Relaxed structures from a DFT study of an adlayer of BH on Ru(0001)

They can include metastable forms and reference structures, such as a clean host or a free molecule. Learned potentials proposed many of the starting structures, and made any amorphous part.

A slab (BHRu64), relaxed in rev-vdW-DF2 with the first 32 atoms held:
66
Lattice="10.8425 0 0 -5.4212 9.3898 0 0 0 22.5" pbc="T T F"
Ru 0 1.565 6
Ru 2.711 1.565 6
Ru 5.421 1.565 6
Ru 8.132 1.565 6
Ru -1.355 3.912 6
Ru 1.355 3.912 6
Ru 4.066 3.912 6
Ru 6.777 3.912 6
Ru -2.711 6.26 6
Ru 0 6.26 6
Ru 2.711 6.26 6
Ru 5.421 6.26 6
Ru -4.066 8.607 6
Ru -1.355 8.607 6
Ru 1.355 8.607 6
Ru 4.066 8.607 6
Ru 1.355 0.783 8.138
Ru 4.066 0.783 8.138
Ru 6.777 0.783 8.138
Ru 9.487 0.783 8.138
Ru 0 3.13 8.138
Ru 2.711 3.13 8.138
Ru 5.421 3.13 8.138
Ru 8.132 3.13 8.138
Ru -1.355 5.477 8.138
Ru 1.355 5.477 8.138
Ru 4.066 5.477 8.138
Ru 6.777 5.477 8.138
Ru -2.711 7.825 8.138
Ru 0 7.825 8.138
Ru 2.711 7.825 8.138
Ru 5.421 7.825 8.138
Ru 0.001 1.568 10.27
Ru 2.719 1.562 10.265
Ru 5.434 1.565 10.268
Ru 8.139 1.561 10.271
Ru -1.348 3.902 10.268
Ru 1.368 3.912 10.275
Ru 4.066 3.912 10.275
Ru 6.783 3.901 10.268
Ru 2.717 6.249 10.275
Ru -2.705 6.255 10.27
Ru 0.007 6.256 10.264
Ru 5.428 6.254 10.265
Ru -4.06 8.604 10.268
Ru -1.348 8.605 10.27
Ru 1.368 8.606 10.268
Ru 4.064 8.605 10.27
Ru 1.342 0.784 12.333
Ru 4.082 0.784 12.333
Ru 0.024 3.141 12.333
Ru 2.712 3.116 12.332
Ru 5.405 3.139 12.333
Ru -1.356 5.465 12.333
Ru 1.35 5.481 12.331
Ru 4.079 5.483 12.332
Ru 6.783 5.463 12.333
Ru -2.708 7.823 12.328
Ru 0.01 7.832 12.333
Ru 2.713 7.799 12.334
Ru 5.413 7.835 12.333
Ru 6.697 0.733 12.388
Ru 9.567 0.737 12.384
Ru 8.135 3.224 12.388
B 8.135 1.563 13.7
H 8.116 1.575 14.909

A slab (BHRu64), relaxed in rev-vdW-DF2 with the first 32 atoms held:
66
Lattice="10.8425 0 0 -5.4212 9.3898 0 0 0 22.5" pbc="T T F"
Ru 0 1.565 6
Ru 2.711 1.565 6
Ru 5.421 1.565 6
Ru 8.132 1.565 6
Ru -1.355 3.912 6
Ru 1.355 3.912 6
Ru 4.066 3.912 6
Ru 6.777 3.912 6
Ru -2.711 6.26 6
Ru 0 6.26 6
Ru 2.711 6.26 6
Ru 5.421 6.26 6
Ru -4.066 8.607 6
Ru -1.355 8.607 6
Ru 1.355 8.607 6
Ru 4.066 8.607 6
Ru 1.355 0.783 8.138
Ru 4.066 0.783 8.138
Ru 6.777 0.783 8.138
Ru 9.487 0.783 8.138
Ru 0 3.13 8.138
Ru 2.711 3.13 8.138
Ru 5.421 3.13 8.138
Ru 8.132 3.13 8.138
Ru -1.355 5.477 8.138
Ru 1.355 5.477 8.138
Ru 4.066 5.477 8.138
Ru 6.777 5.477 8.138
Ru -2.711 7.825 8.138
Ru 0 7.825 8.138
Ru 2.711 7.825 8.138
Ru 5.421 7.825 8.138
Ru 0.013 1.563 10.267
Ru 2.718 1.553 10.256
Ru 5.42 1.567 10.269
Ru 8.14 1.562 10.268
Ru -1.355 3.912 10.278
Ru 1.358 3.914 10.275
Ru 4.075 3.914 10.274
Ru 6.786 3.91 10.276
Ru -2.703 6.249 10.273
Ru 0.009 6.252 10.268
Ru 2.716 6.256 10.269
Ru 5.426 6.255 10.268
Ru -4.057 8.607 10.269
Ru -1.359 8.608 10.272
Ru 1.361 8.606 10.269
Ru 4.071 8.607 10.269
Ru 6.768 0.786 12.335
Ru 9.501 0.786 12.337
Ru -0.034 3.141 12.329
Ru 5.464 3.144 12.33
Ru 8.132 3.115 12.332
Ru -1.345 5.481 12.332
Ru 1.348 5.492 12.335
Ru 4.08 5.495 12.334
Ru 6.774 5.477 12.331
Ru -2.71 7.789 12.333
Ru -0.005 7.825 12.332
Ru 2.712 7.825 12.329
Ru 5.424 7.822 12.333
Ru 1.262 0.724 12.393
Ru 4.161 0.728 12.389
Ru 2.714 3.228 12.386
B 2.711 1.579 13.574
H 2.712 2.732 14.19

A slab (BHRu64), relaxed in rev-vdW-DF2 with the first 32 atoms held:
66
Lattice="10.8425 0 0 -5.4212 9.3898 0 0 0 22.5" pbc="T T F"
Ru 0 1.565 6
Ru 2.711 1.565 6
Ru 5.421 1.565 6
Ru 8.132 1.565 6
Ru -1.355 3.912 6
Ru 1.355 3.912 6
Ru 4.066 3.912 6
Ru 6.777 3.912 6
Ru -2.711 6.26 6
Ru 0 6.26 6
Ru 2.711 6.26 6
Ru 5.421 6.26 6
Ru -4.066 8.607 6
Ru -1.355 8.607 6
Ru 1.355 8.607 6
Ru 4.066 8.607 6
Ru 1.355 0.783 8.138
Ru 4.066 0.783 8.138
Ru 6.777 0.783 8.138
Ru 9.487 0.783 8.138
Ru 0 3.13 8.138
Ru 2.711 3.13 8.138
Ru 5.421 3.13 8.138
Ru 8.132 3.13 8.138
Ru -1.355 5.477 8.138
Ru 1.355 5.477 8.138
Ru 4.066 5.477 8.138
Ru 6.777 5.477 8.138
Ru -2.711 7.825 8.138
Ru 0 7.825 8.138
Ru 2.711 7.825 8.138
Ru 5.421 7.825 8.138
Ru -0.001 1.566 10.238
Ru 5.432 1.565 10.238
Ru -2.705 6.25 10.237
Ru 2.717 1.556 10.277
Ru 8.14 1.562 10.274
Ru -1.349 3.907 10.273
Ru 1.359 3.908 10.267
Ru 4.074 3.907 10.268
Ru 6.784 3.908 10.27
Ru 0.004 6.254 10.268
Ru 2.716 6.257 10.267
Ru 5.43 6.256 10.268
Ru -4.055 8.606 10.277
Ru -1.356 8.608 10.276
Ru 1.363 8.607 10.268
Ru 4.071 8.607 10.267
Ru 6.772 0.774 12.327
Ru 9.494 0.772 12.328
Ru 0.012 3.129 12.328
Ru 2.713 3.142 12.333
Ru 5.416 3.126 12.328
Ru 8.132 3.131 12.332
Ru -1.351 5.486 12.327
Ru 1.353 5.475 12.329
Ru 4.069 5.476 12.327
Ru 6.777 5.484 12.328
Ru 0.013 7.818 12.333
Ru 2.712 7.828 12.329
Ru 5.413 7.817 12.334
Ru 1.355 0.783 12.394
Ru 4.072 0.782 12.401
Ru -2.706 7.821 12.402
B -2.707 9.384 13.863
H -2.704 9.384 15.068

A slab (B4H4Ru64), relaxed in rev-vdW-DF2 with the first 32 atoms held:
72
Lattice="10.8425 0 0 -5.4212 9.3898 0 0 0 22.5" pbc="T T F"
Ru 0 1.565 6
Ru 2.711 1.565 6
Ru 5.421 1.565 6
Ru 8.132 1.565 6
Ru -1.355 3.912 6
Ru 1.355 3.912 6
Ru 4.066 3.912 6
Ru 6.777 3.912 6
Ru -2.711 6.26 6
Ru 0 6.26 6
Ru 2.711 6.26 6
Ru 5.421 6.26 6
Ru -4.066 8.607 6
Ru -1.355 8.607 6
Ru 1.355 8.607 6
Ru 4.066 8.607 6
Ru 1.355 0.783 8.138
Ru 4.066 0.783 8.138
Ru 6.777 0.783 8.138
Ru 9.487 0.783 8.138
Ru 0 3.13 8.138
Ru 2.711 3.13 8.138
Ru 5.421 3.13 8.138
Ru 8.132 3.13 8.138
Ru -1.355 5.477 8.138
Ru 1.355 5.477 8.138
Ru 4.066 5.477 8.138
Ru 6.777 5.477 8.138
Ru -2.711 7.825 8.138
Ru 0 7.825 8.138
Ru 2.711 7.825 8.138
Ru 5.421 7.825 8.138
Ru 2.718 1.548 10.252
Ru 0.011 1.558 10.272
Ru 5.424 1.561 10.276
Ru 8.142 1.562 10.278
Ru -1.348 3.906 10.278
Ru 1.357 3.911 10.273
Ru 4.079 3.912 10.274
Ru 6.783 3.909 10.277
Ru 0.005 6.248 10.275
Ru 5.428 6.249 10.275
Ru -2.706 6.26 10.276
Ru 2.718 6.255 10.253
Ru -4.048 8.61 10.252
Ru -1.362 8.611 10.258
Ru 1.368 8.609 10.274
Ru 4.068 8.607 10.274
Ru 6.81 0.809 12.327
Ru 9.466 0.804 12.33
Ru -0.029 3.137 12.33
Ru 5.461 3.138 12.33
Ru 8.134 3.129 12.322
Ru -1.362 5.436 12.327
Ru 6.79 5.439 12.329
Ru 1.358 5.474 12.319
Ru 4.07 5.475 12.323
Ru 2.715 7.825 12.318
Ru 1.292 0.819 12.439
Ru 4.135 0.823 12.437
Ru 2.715 3.232 12.393
Ru -2.712 7.745 12.438
Ru 0.089 7.774 12.388
Ru 5.334 7.77 12.395
B 2.716 1.722 13.719
B -4.2 8.526 13.719
B -1.217 8.525 13.714
B -2.708 9.388 14.178
H 2.718 2.894 14.26
H -0.204 7.94 14.258
H 5.625 7.945 14.261
H -2.703 9.386 15.396

A slab (B4H4Ru64), relaxed in rev-vdW-DF2 with the first 32 atoms held:
72
Lattice="10.8425 0 0 -5.4212 9.3898 0 0 0 22.5" pbc="T T F"
Ru 0 1.565 6
Ru 2.711 1.565 6
Ru 5.421 1.565 6
Ru 8.132 1.565 6
Ru -1.355 3.912 6
Ru 1.355 3.912 6
Ru 4.066 3.912 6
Ru 6.777 3.912 6
Ru -2.711 6.26 6
Ru 0 6.26 6
Ru 2.711 6.26 6
Ru 5.421 6.26 6
Ru -4.066 8.607 6
Ru -1.355 8.607 6
Ru 1.355 8.607 6
Ru 4.066 8.607 6
Ru 1.355 0.783 8.138
Ru 4.066 0.783 8.138
Ru 6.777 0.783 8.138
Ru 9.487 0.783 8.138
Ru 0 3.13 8.138
Ru 2.711 3.13 8.138
Ru 5.421 3.13 8.138
Ru 8.132 3.13 8.138
Ru -1.355 5.477 8.138
Ru 1.355 5.477 8.138
Ru 4.066 5.477 8.138
Ru 6.777 5.477 8.138
Ru -2.711 7.825 8.138
Ru 0 7.825 8.138
Ru 2.711 7.825 8.138
Ru 5.421 7.825 8.138
Ru 4.071 8.588 10.245
Ru 0.008 1.571 10.252
Ru 2.722 1.561 10.283
Ru 5.425 1.559 10.282
Ru 8.137 1.571 10.251
Ru -1.347 3.904 10.276
Ru 1.37 3.908 10.251
Ru 4.073 3.915 10.28
Ru 6.776 3.908 10.251
Ru -2.707 6.256 10.277
Ru 0.011 6.256 10.278
Ru 2.711 6.252 10.275
Ru 5.435 6.251 10.278
Ru -4.058 8.602 10.278
Ru -1.348 8.604 10.268
Ru 1.359 8.602 10.277
Ru 9.489 0.686 12.337
Ru 4.07 0.783 12.336
Ru 2.745 3.15 12.327
Ru 5.397 3.145 12.327
Ru -1.349 5.482 12.337
Ru 1.351 5.463 12.337
Ru 4.073 5.484 12.328
Ru 6.788 5.464 12.337
Ru -2.704 7.819 12.331
Ru -0.001 7.821 12.333
Ru 2.712 7.778 12.329
Ru 5.423 7.778 12.331
Ru 1.401 0.771 12.388
Ru 6.736 0.769 12.391
Ru -0.012 3.193 12.396
Ru 8.157 3.194 12.398
B 0.015 1.608 13.819
B 8.121 1.609 13.821
H 1.169 1.091 14.186
H 6.968 1.094 14.189
B -1.354 2.668 14.328
B 9.491 0.917 14.563
H -1.353 3.483 15.213
H 9.491 0.138 15.47

A slab (B6H6Ru64), relaxed in rev-vdW-DF2 with the first 32 atoms held:
76
Lattice="10.8425 0 0 -5.4212 9.3898 0 0 0 22.5" pbc="T T F"
Ru 0 1.565 6
Ru 2.711 1.565 6
Ru 5.421 1.565 6
Ru 8.132 1.565 6
Ru -1.355 3.912 6
Ru 1.355 3.912 6
Ru 4.066 3.912 6
Ru 6.777 3.912 6
Ru -2.711 6.26 6
Ru 0 6.26 6
Ru 2.711 6.26 6
Ru 5.421 6.26 6
Ru -4.066 8.607 6
Ru -1.355 8.607 6
Ru 1.355 8.607 6
Ru 4.066 8.607 6
Ru 1.355 0.783 8.138
Ru 4.066 0.783 8.138
Ru 6.777 0.783 8.138
Ru 9.487 0.783 8.138
Ru 0 3.13 8.138
Ru 2.711 3.13 8.138
Ru 5.421 3.13 8.138
Ru 8.132 3.13 8.138
Ru -1.355 5.477 8.138
Ru 1.355 5.477 8.138
Ru 4.066 5.477 8.138
Ru 6.777 5.477 8.138
Ru -2.711 7.825 8.138
Ru 0 7.825 8.138
Ru 2.711 7.825 8.138
Ru 5.421 7.825 8.138
Ru -0.006 1.568 10.264
Ru 2.723 1.568 10.271
Ru 5.423 1.566 10.27
Ru 8.15 1.565 10.26
Ru -1.346 3.896 10.26
Ru 1.365 3.912 10.266
Ru 4.074 3.909 10.279
Ru 6.781 3.91 10.265
Ru -2.711 6.258 10.27
Ru 0.014 6.26 10.271
Ru 2.718 6.256 10.28
Ru 5.429 6.254 10.279
Ru -4.062 8.595 10.271
Ru -1.347 8.603 10.255
Ru 1.362 8.595 10.271
Ru 4.071 8.6 10.266
Ru 4.071 0.777 12.319
Ru 5.397 3.144 12.328
Ru 2.745 3.151 12.327
Ru 1.393 5.492 12.329
Ru 4.069 5.475 12.323
Ru 6.752 5.491 12.328
Ru -2.704 7.823 12.319
Ru -0.003 7.826 12.322
Ru 2.717 7.785 12.329
Ru 5.42 7.785 12.327
Ru 1.415 0.748 12.359
Ru 6.721 0.745 12.364
Ru -1.351 5.544 12.364
Ru 9.489 0.712 12.451
Ru 0.061 3.164 12.451
Ru 8.079 3.16 12.452
B 0.103 1.506 13.815
B 8.037 1.505 13.818
B -1.351 4.025 13.818
H 1.231 0.855 14.133
H 6.909 0.857 14.139
H -1.353 5.325 14.139
B 9.492 1.302 14.767
B -0.447 2.866 14.767
B 8.59 2.866 14.769
H 9.493 0.506 15.664
H 0.243 3.263 15.665
H 7.902 3.262 15.668

A slab (B6H6Ru64), relaxed in rev-vdW-DF2 with the first 32 atoms held:
76
Lattice="10.8425 0 0 -5.4212 9.3898 0 0 0 22.5" pbc="T T F"
Ru 0 1.565 6
Ru 2.711 1.565 6
Ru 5.421 1.565 6
Ru 8.132 1.565 6
Ru -1.355 3.912 6
Ru 1.355 3.912 6
Ru 4.066 3.912 6
Ru 6.777 3.912 6
Ru -2.711 6.26 6
Ru 0 6.26 6
Ru 2.711 6.26 6
Ru 5.421 6.26 6
Ru -4.066 8.607 6
Ru -1.355 8.607 6
Ru 1.355 8.607 6
Ru 4.066 8.607 6
Ru 1.355 0.783 8.138
Ru 4.066 0.783 8.138
Ru 6.777 0.783 8.138
Ru 9.487 0.783 8.138
Ru 0 3.13 8.138
Ru 2.711 3.13 8.138
Ru 5.421 3.13 8.138
Ru 8.132 3.13 8.138
Ru -1.355 5.477 8.138
Ru 1.355 5.477 8.138
Ru 4.066 5.477 8.138
Ru 6.777 5.477 8.138
Ru -2.711 7.825 8.138
Ru 0 7.825 8.138
Ru 2.711 7.825 8.138
Ru 5.421 7.825 8.138
Ru 2.718 1.54 10.258
Ru 0.006 1.563 10.271
Ru 5.429 1.563 10.271
Ru 8.14 1.557 10.292
Ru -1.343 3.904 10.275
Ru 1.365 3.917 10.27
Ru 4.066 3.918 10.273
Ru 6.776 3.905 10.273
Ru -2.707 6.257 10.269
Ru 0.013 6.255 10.264
Ru 2.717 6.251 10.261
Ru 5.422 6.257 10.265
Ru -4.04 8.615 10.254
Ru -1.372 8.616 10.258
Ru 1.377 8.603 10.259
Ru 4.057 8.601 10.258
Ru -0.007 3.155 12.328
Ru 5.436 3.155 12.325
Ru -1.352 5.436 12.329
Ru 6.779 5.438 12.33
Ru 1.295 0.817 12.431
Ru 4.134 0.823 12.43
Ru 6.755 0.763 12.383
Ru 9.517 0.761 12.382
Ru 2.711 3.214 12.39
Ru 8.134 3.213 12.371
Ru 1.283 5.435 12.376
Ru 4.143 5.439 12.379
Ru -2.712 7.744 12.43
Ru 0.074 7.793 12.381
Ru 5.349 7.792 12.386
Ru 2.714 7.884 12.383
B 8.145 1.591 13.748
B 2.717 1.717 13.734
B 2.716 6.234 13.708
B -4.193 8.526 13.73
B -1.22 8.529 13.722
B -2.707 9.386 14.177
H 2.711 2.861 14.297
H -0.214 7.95 14.267
H 5.644 7.951 14.276
H 2.704 6.244 14.917
H 8.133 1.612 14.955
H 2.719 0.007 15.395

A slab (B10H10Ru64), relaxed in rev-vdW-DF2 with the first 32 atoms held:
84
Lattice="10.8425 0 0 -5.4212 9.3898 0 0 0 22.5" pbc="T T F"
Ru 0 1.565 6
Ru 2.711 1.565 6
Ru 5.421 1.565 6
Ru 8.132 1.565 6
Ru -1.355 3.912 6
Ru 1.355 3.912 6
Ru 4.066 3.912 6
Ru 6.777 3.912 6
Ru -2.711 6.26 6
Ru 0 6.26 6
Ru 2.711 6.26 6
Ru 5.421 6.26 6
Ru -4.066 8.607 6
Ru -1.355 8.607 6
Ru 1.355 8.607 6
Ru 4.066 8.607 6
Ru 1.355 0.783 8.138
Ru 4.066 0.783 8.138
Ru 6.777 0.783 8.138
Ru 9.487 0.783 8.138
Ru 0 3.13 8.138
Ru 2.711 3.13 8.138
Ru 5.421 3.13 8.138
Ru 8.132 3.13 8.138
Ru -1.355 5.477 8.138
Ru 1.355 5.477 8.138
Ru 4.066 5.477 8.138
Ru 6.777 5.477 8.138
Ru -2.711 7.825 8.138
Ru 0 7.825 8.138
Ru 2.711 7.825 8.138
Ru 5.421 7.825 8.138
Ru 5.417 1.553 10.24
Ru -2.696 6.264 10.236
Ru 1.357 8.595 10.248
Ru 4.071 8.592 10.246
Ru -0.015 1.574 10.261
Ru 2.726 1.551 10.27
Ru 8.159 1.575 10.26
Ru -1.348 3.886 10.271
Ru 1.371 3.919 10.276
Ru 4.072 3.896 10.254
Ru 6.784 3.925 10.267
Ru 0.011 6.268 10.258
Ru 2.701 6.261 10.279
Ru 5.437 6.258 10.285
Ru -4.05 8.595 10.271
Ru -1.358 8.612 10.28
Ru 1.39 0.753 12.344
Ru 6.746 0.753 12.346
Ru 5.437 7.821 12.327
Ru 9.481 0.71 12.448
Ru 4.078 0.816 12.373
Ru 2.696 3.097 12.384
Ru 5.437 3.11 12.361
Ru -1.354 5.516 12.352
Ru 1.315 5.493 12.379
Ru 4.086 5.5 12.425
Ru 6.722 5.496 12.391
Ru -2.781 7.77 12.375
Ru 0.039 7.802 12.373
Ru 2.707 7.853 12.371
Ru 0.049 3.167 12.45
Ru 8.087 3.152 12.461
B -1.373 8.592 13.726
B 0.094 1.503 13.819
B 8.043 1.502 13.827
B 4.053 3.831 13.793
B -1.354 4.017 13.833
B 2.709 6.334 13.81
B 5.478 4.696 13.989
H 1.216 0.863 14.128
H 6.911 0.872 14.126
H -1.376 5.309 14.137
H 3.02 3.268 14.288
B 9.493 1.292 14.778
B -0.446 2.858 14.777
B 8.594 2.855 14.783
H -1.411 8.584 14.934
H 6.037 4.998 15.013
H 2.537 6.34 15.003
H 9.501 0.49 15.669
H 0.254 3.252 15.668
H 7.897 3.253 15.673

A slab (B10H10Ru64), relaxed in rev-vdW-DF2 with the first 32 atoms held:
84
Lattice="10.8425 0 0 -5.4212 9.3898 0 0 0 22.5" pbc="T T F"
Ru 0 1.565 6
Ru 2.711 1.565 6
Ru 5.421 1.565 6
Ru 8.132 1.565 6
Ru -1.355 3.912 6
Ru 1.355 3.912 6
Ru 4.066 3.912 6
Ru 6.777 3.912 6
Ru -2.711 6.26 6
Ru 0 6.26 6
Ru 2.711 6.26 6
Ru 5.421 6.26 6
Ru -4.066 8.607 6
Ru -1.355 8.607 6
Ru 1.355 8.607 6
Ru 4.066 8.607 6
Ru 1.355 0.783 8.138
Ru 4.066 0.783 8.138
Ru 6.777 0.783 8.138
Ru 9.487 0.783 8.138
Ru 0 3.13 8.138
Ru 2.711 3.13 8.138
Ru 5.421 3.13 8.138
Ru 8.132 3.13 8.138
Ru -1.355 5.477 8.138
Ru 1.355 5.477 8.138
Ru 4.066 5.477 8.138
Ru 6.777 5.477 8.138
Ru -2.711 7.825 8.138
Ru 0 7.825 8.138
Ru 2.711 7.825 8.138
Ru 5.421 7.825 8.138
Ru 0.01 6.248 10.237
Ru -2.701 6.265 10.243
Ru -1.349 8.593 10.239
Ru -0.006 1.568 10.258
Ru 2.718 1.574 10.252
Ru 5.432 1.56 10.263
Ru 8.14 1.572 10.275
Ru -1.353 3.896 10.264
Ru 1.362 3.924 10.276
Ru 4.074 3.906 10.256
Ru 6.784 3.903 10.288
Ru 5.444 6.249 10.274
Ru 2.705 6.26 10.256
Ru -4.055 8.588 10.268
Ru 1.357 8.619 10.29
Ru 4.067 8.605 10.264
Ru 1.415 0.746 12.333
Ru -1.366 5.544 12.345
Ru 1.365 5.539 12.311
Ru -2.727 7.812 12.317
Ru 2.726 7.8 12.321
Ru 5.428 7.81 12.324
Ru 4.057 0.77 12.352
Ru 2.687 3.128 12.373
Ru 5.43 3.147 12.447
Ru 0.062 3.178 12.431
Ru 6.731 5.484 12.385
Ru 4.066 5.571 12.358
Ru 0.018 7.807 12.352
Ru 9.533 0.719 12.457
Ru 8.117 3.161 12.488
Ru 6.726 0.733 12.598
B 0.173 1.543 13.811
B 8.201 1.541 13.844
B 3.969 4.007 13.772
B -1.302 4.054 13.827
B -0.321 9.195 13.927
B 5.2 1.637 13.956
B 5.423 4.83 13.988
H 1.307 0.895 14.108
H -1.328 5.362 14.123
H 7.206 0.679 14.236
H 2.947 3.428 14.273
B 9.617 1.345 14.817
B -0.348 2.919 14.764
B 8.69 2.895 14.813
H 5.972 5.083 15.031
H -0.284 8.718 15.03
H 5.237 1.898 15.128
H 0.372 3.331 15.63
H 9.637 0.551 15.714
H 7.993 3.279 15.71

A slab (B10H10Ru64), relaxed in rev-vdW-DF2 with the first 32 atoms held:
84
Lattice="10.8425 0 0 -5.4212 9.3898 0 0 0 22.5" pbc="T T F"
Ru 0 1.565 6
Ru 2.711 1.565 6
Ru 5.421 1.565 6
Ru 8.132 1.565 6
Ru -1.355 3.912 6
Ru 1.355 3.912 6
Ru 4.066 3.912 6
Ru 6.777 3.912 6
Ru -2.711 6.26 6
Ru 0 6.26 6
Ru 2.711 6.26 6
Ru 5.421 6.26 6
Ru -4.066 8.607 6
Ru -1.355 8.607 6
Ru 1.355 8.607 6
Ru 4.066 8.607 6
Ru 1.355 0.783 8.138
Ru 4.066 0.783 8.138
Ru 6.777 0.783 8.138
Ru 9.487 0.783 8.138
Ru 0 3.13 8.138
Ru 2.711 3.13 8.138
Ru 5.421 3.13 8.138
Ru 8.132 3.13 8.138
Ru -1.355 5.477 8.138
Ru 1.355 5.477 8.138
Ru 4.066 5.477 8.138
Ru 6.777 5.477 8.138
Ru -2.711 7.825 8.138
Ru 0 7.825 8.138
Ru 2.711 7.825 8.138
Ru 5.421 7.825 8.138
Ru 2.716 1.576 10.247
Ru 5.426 1.561 10.244
Ru -2.696 6.265 10.236
Ru -1.349 8.588 10.238
Ru -0.013 1.572 10.26
Ru 8.154 1.573 10.27
Ru -1.351 3.889 10.273
Ru 1.361 3.923 10.278
Ru 4.07 3.903 10.253
Ru 6.782 3.907 10.282
Ru 5.446 6.248 10.28
Ru 0.002 6.257 10.274
Ru 2.707 6.259 10.261
Ru -4.047 8.591 10.263
Ru 1.351 8.617 10.28
Ru 4.068 8.597 10.261
Ru 1.404 0.756 12.331
Ru 1.362 5.527 12.321
Ru 2.704 7.793 12.324
Ru 5.443 7.805 12.327
Ru 9.524 0.706 12.445
Ru 4.051 0.764 12.352
Ru 2.691 3.118 12.377
Ru 5.431 3.128 12.44
Ru 0.057 3.168 12.444
Ru -1.368 5.52 12.356
Ru 6.732 5.476 12.389
Ru 4.073 5.562 12.365
Ru -2.759 7.791 12.373
Ru 0.054 7.784 12.38
Ru 6.749 0.754 12.458
Ru 8.108 3.15 12.476
B 0.139 1.52 13.816
B 8.15 1.497 13.816
B -1.331 4.022 13.839
B 3.986 3.976 13.775
B -1.351 8.637 13.78
B 5.21 1.502 13.894
B 5.434 4.798 13.993
H 1.268 0.883 14.113
H -1.361 5.319 14.14
H 7.043 0.725 14.158
H 2.955 3.391 14.264
B 9.563 1.299 14.797
B 8.638 2.85 14.798
B -0.4 2.877 14.776
H 5.99 5.076 15.026
H -1.351 8.399 14.962
H 5.228 1.564 15.091
H 9.579 0.499 15.689
H 7.932 3.231 15.688
H 0.307 3.279 15.658

A slab (B12H12Ru64), relaxed in rev-vdW-DF2 with the first 32 atoms held:
88
Lattice="10.8425 0 0 -5.4212 9.3898 0 0 0 22.5" pbc="T T F"
Ru 0 1.565 6
Ru 2.711 1.565 6
Ru 5.421 1.565 6
Ru 8.132 1.565 6
Ru -1.355 3.912 6
Ru 1.355 3.912 6
Ru 4.066 3.912 6
Ru 6.777 3.912 6
Ru -2.711 6.26 6
Ru 0 6.26 6
Ru 2.711 6.26 6
Ru 5.421 6.26 6
Ru -4.066 8.607 6
Ru -1.355 8.607 6
Ru 1.355 8.607 6
Ru 4.066 8.607 6
Ru 1.355 0.783 8.138
Ru 4.066 0.783 8.138
Ru 6.777 0.783 8.138
Ru 9.487 0.783 8.138
Ru 0 3.13 8.138
Ru 2.711 3.13 8.138
Ru 5.421 3.13 8.138
Ru 8.132 3.13 8.138
Ru -1.355 5.477 8.138
Ru 1.355 5.477 8.138
Ru 4.066 5.477 8.138
Ru 6.777 5.477 8.138
Ru -2.711 7.825 8.138
Ru 0 7.825 8.138
Ru 2.711 7.825 8.138
Ru 5.421 7.825 8.138
Ru 5.425 1.563 10.22
Ru -2.712 6.247 10.219
Ru -1.343 8.617 10.241
Ru 4.086 8.611 10.243
Ru 2.709 1.544 10.309
Ru -0.007 1.553 10.272
Ru 8.149 1.564 10.257
Ru -1.348 3.898 10.259
Ru 1.37 3.907 10.281
Ru 4.062 3.901 10.256
Ru 6.775 3.927 10.261
Ru 2.708 6.25 10.257
Ru 0.015 6.263 10.261
Ru 5.431 6.254 10.293
Ru -4.059 8.609 10.252
Ru 1.355 8.607 10.252
Ru 4.079 0.742 12.35
Ru 6.717 0.746 12.339
Ru 5.425 3.114 12.347
Ru -1.359 5.533 12.331
Ru -2.711 7.785 12.345
Ru -0.011 7.826 12.31
Ru 2.67 3.101 12.389
Ru 8.064 3.154 12.443
Ru 1.301 5.476 12.357
Ru 6.722 5.454 12.382
Ru 2.707 7.81 12.355
Ru 5.366 7.795 12.407
Ru 9.452 0.738 12.486
Ru 0.02 3.18 12.457
Ru 4.067 5.512 12.53
Ru 1.407 0.731 12.596
B 7.982 1.532 13.832
B -0.018 1.601 13.847
B 4.051 3.754 13.803
B -1.421 4.059 13.822
B 2.515 6.343 13.878
B -4.029 8.223 13.927
B -2.44 9.197 13.923
B 5.48 4.639 14.001
B 4.058 7.191 13.999
H 6.85 0.876 14.117
H -1.43 5.364 14.111
H 1.202 1.116 14.25
H 3.014 3.226 14.314
B 9.408 1.361 14.816
B -0.543 2.935 14.814
B 8.501 2.914 14.775
H 1.908 5.954 14.852
H 3.351 0.053 15.04
H 6.012 4.948 15.034
H -4.269 8.114 15.097
H 4.315 7.348 15.161
H 7.787 3.327 15.644
H 9.423 0.563 15.709
H 0.147 3.341 15.707
